Relaxed point defects in Mn6Co13 (R-3)

Each is one defect in a periodic cell, named by the atoms that it adds and removes. Nearby atoms may have rearranged, and its site needn't be the most stable one. Unless it was free, the lattice is the bulk crystal's, which may come from another functional.

One interstitial H atom (Co52HMn24, net moment 176.9 μB), relaxed in r2SCAN with the lattice free:
77
Lattice="0.0031 0.0005 9.9106 8.8127 5.0832 -3.3005 0.0021 10.1651 3.304" pbc="T T T"
Mn 7.422 6.956 -1.622
Co 8.367 9.134 -0.814
Co 3.24 2.412 -0.002
Mn 6.495 4.815 -0.037
Mn 6.038 8.842 -0.015
Co 0.928 2.139 0.787
Co 4.203 4.509 0.841
Co 3.74 8.524 0.84
Co 7.01 10.97 0.805
Co 7.418 6.955 0.865
Co 5.108 6.667 1.635
Mn 4.664 10.675 1.643
Mn 1.872 4.281 1.658
Co 8.327 9.089 1.653
Mn 7.887 13.108 1.679
Co 6.492 4.809 2.428
Co 3.289 2.41 2.459
Co 2.805 6.461 2.49
Co 6.013 8.782 2.46
Co 2.329 10.431 2.521
Co 5.533 12.833 2.492
Mn 0.927 2.136 3.256
Mn 4.168 4.564 3.31
Co 0.483 6.165 3.281
Mn 7.409 6.949 3.335
Co 3.71 8.575 3.315
Mn 6.946 10.963 3.289
Co 1.81 4.274 4.139
Co 5.075 6.72 4.113
Co 1.395 8.29 4.079
Co 8.364 9.13 4.144
Co 4.618 10.735 4.113
Co 7.888 13.101 4.168
Co 3.258 2.415 4.896
Mn 6.496 4.814 4.919
Mn 6.037 8.839 4.942
Co 8.808 15.234 4.944
Mn 2.778 6.405 4.963
Mn 2.324 10.427 4.983
Co 5.589 12.831 4.964
Co 0.871 2.119 5.685
Co 4.203 4.507 5.794
Co 0.448 6.116 5.756
Co 7.414 6.954 5.828
Co 3.739 8.524 5.795
Co 0.002 10.162 5.774
Co 7.008 10.967 5.762
Mn 1.871 4.314 6.61
Co 5.107 6.669 6.592
Mn 1.393 8.29 6.569
Co 8.336 9.085 6.62
Mn 4.654 10.683 6.592
Mn 7.89 13.106 6.634
H 1.859 2.539 6.882
Co 6.499 4.816 7.384
Co 2.808 6.463 7.446
Co 6.013 8.786 7.415
Co 5.534 12.835 7.444
Co 8.815 15.246 7.429
Co 3.359 2.409 7.451
Co 2.325 10.432 7.472
Co 0.48 6.163 8.242
Mn 6.949 10.966 8.243
Mn 0.898 2.126 8.276
Mn 4.18 4.572 8.272
Co 3.712 8.58 8.268
Co 1.396 8.289 9.033
Co 1.817 4.277 9.1
Co 5.082 6.726 9.067
Co 4.62 10.74 9.066
Co 7.895 13.106 9.124
Mn 2.783 6.407 9.919
Mn 2.328 10.42 9.938
Co 5.603 12.835 9.92
Co 0.452 6.113 10.713
Mn 1.398 8.292 11.524
Co 0.005 10.159 13.211
